Computed properties of TaNbNi (Fmmm)

This crystal was built from TaNbCo (Fmmm; itself a constructed crystal) by replacing Co by Ni.

Method
r2SCAN: meta-GGA DFT (our DFT code), gave the structure
PBEsol: plane-wave DFT (our DFT code), relaxed for itself

Computing times, on virtual CPUs of a shared Intel Xeon server
Method | k-points | One run
r2SCAN (our DFT code) | 9×9×9 | 78 s on 1 CPU
PBEsol (our DFT code) | 9×9×9 | 82 s on 1 CPU
TM (VASP) | 9×9×9 | not given
r2SCAN+rVV10 (our DFT code) | 9×9×9 | 67 s on 1 CPU
HSE06 (our DFT code) | 7×7×7 | 2.2 min on 4 CPUs
HSE12s+SOC (our DFT code) | 7×7×7 | 3.7 min on 16 CPUs
One run is the wall time to compute the 6-atom cell from scratch, at fixed geometry with those k-points, plus any analysis of its bands, orbitals and charges, which differs between methods.

The properties listed below are for a state with no moment on Ni. The plasma energy is the unscreened one, from the bands' slopes on the Fermi surface, which was sampled on a fine grid of its own, and not on the k-mesh. It is not the plasmon's energy, which is shifted by transitions between bands. Among metals that have been measured, Drude fits to optical data mostly come within 10% of such values for simple and noble metals. They are up to about 40% lower for transition metals and their compounds, and lower still for strongly correlated ones. The mean over directions is a root mean square. Spin-orbit coupling can matter with Ta: in tests on metals with 5d elements, it lowered the plasma energy by 5% typically and 17% at most. The resistivity is only the part that phonons cause in a perfect, ordered crystal, by the Boltzmann equation with harmonic phonons and no thermal expansion. In tests, half of 74 compounds measured 1.1 to 2 times r2SCAN's value, or 1.2 to 2.1 times PBEsol's, in part from their defects. A quarter measured more, carbides often several times as much, and a few about a third less than was computed. Spin-orbit coupling is left out, and can matter with Ta: in tests with Ta, W, Re, Ir and Pt, leaving it out put the resistivity 4 to 36% low. With a mean free path under about 3 nm a real metal's resistivity begins to saturate. That is left out, and may be why PBEsol puts titanium's and vanadium's about 25% high. Vanadium's is 60% high in r2SCAN, which makes its coupling too strong. The mean over directions is the inverse of the mean conductivity, and is near a polycrystal's value.

Structure
The crystal is orthorhombic, Fmmm (No. 69), with a = 4.849 Å, b = 8.679 Å, c = 8.851 Å. Its sites are Ni 8f (1/4, 1/4, 1/4); Nb 8h (0, 0.342, 0); Ta 8i (0, 0, 0.159).

Stability
At 0 K, r2SCAN finds no imaginary vibration in a supercell of 384 atoms.

Properties
Method | Formation energy (eV/atom) | Volume per atom (Å³) | Resistivity from phonons at 300 K (mean over directions), in μΩ cm | Drude plasma energy (mean over directions), in eV
r2SCAN | −0.210 | 15.52 | 51.9 | 3.93
PBEsol | −0.217 | 15.24 | 55.6 | 3.99

It has no band gap in r2SCAN. It has none in HSE06 or HSE12s+SOC either.